Relaxed surfaces of Ti5Sn3 (P63/mcm)

Miller indices refer to the conventional cell with roughly a = 8.0 Å, c = 5.4 Å. A slab's termination, or an adsorbate's site, needn't be the most stable one. Unless it was free, the lattice is the bulk crystal's, which may come from another functional.

A (0001) slab (12 Sn and 20 Ti atoms), relaxed in r2SCAN:
32
Lattice="8.0396 0 0 -4.0198 6.9625 0 0 0 25.5491" pbc="T T F"
Ti 0 4.642 7.509
Sn 3.211 0.087 8.482
Sn 6.359 2.737 8.482
Sn 2.489 4.138 8.482
Ti 0.835 1.511 9.002
Ti -3.128 5.484 9.002
Ti 2.293 6.93 9.002
Ti 4.02 2.321 9.961
Ti 0 4.642 10.013
Ti -0.979 1.713 11.308
Ti 3.026 5.258 11.308
Ti -2.047 6.954 11.308
Sn 4.877 0.023 11.444
Sn 1.602 2.727 11.444
Sn 5.581 4.212 11.444
Ti 0 4.642 12.726
Ti 4.02 2.321 12.823
Sn -1.561 2.751 14.105
Sn 2.418 4.235 14.105
Sn -0.857 6.939 14.105
Ti 6.066 0.009 14.241
Ti 0.994 1.704 14.241
Ti 4.999 5.249 14.241
Ti 4.02 2.321 15.537
Ti 0 4.642 15.588
Ti 1.726 0.033 16.547
Ti 7.148 1.479 16.547
Ti 3.185 5.451 16.547
Sn 1.53 2.824 17.067
Sn -2.339 4.225 17.067
Sn 0.809 6.876 17.067
Ti 4.02 2.321 18.04

A (0001) slab (12 Sn and 20 Ti atoms), relaxed in r2SCAN with the first 16 atoms held:
32
Lattice="8.0396 0 0 -4.0198 6.9625 0 0 0 24.193" pbc="T T F"
Sn 3.146 0 10.062
Ti 6.078 0 10.062
Ti 0.981 1.699 10.062
Sn -1.573 2.724 10.062
Sn 2.447 4.238 10.062
Ti -3.039 5.264 10.062
Ti 4.02 2.321 11.418
Ti 0 4.642 11.418
Ti 1.962 0 12.775
Sn 4.894 0 12.775
Ti -0.981 1.699 12.775
Sn 1.573 2.724 12.775
Sn -2.447 4.238 12.775
Ti 3.039 5.264 12.775
Ti 4.02 2.321 14.131
Ti 0 4.642 14.131
Sn 4.848 0 7.194
Sn 1.596 2.764 7.194
Sn -2.424 4.198 7.194
Ti 1.712 0 7.632
Ti -0.856 1.483 7.632
Ti 3.164 5.479 7.632
Ti 4.02 2.321 8.559
Ti 0 4.642 8.559
Ti 6.281 0 15.186
Ti 0.879 1.523 15.186
Ti -3.141 5.44 15.186
Sn 3.198 0 15.663
Sn -1.599 2.769 15.663
Sn 2.421 4.193 15.663
Ti 4.02 2.321 16.73
Ti 0 4.642 16.73
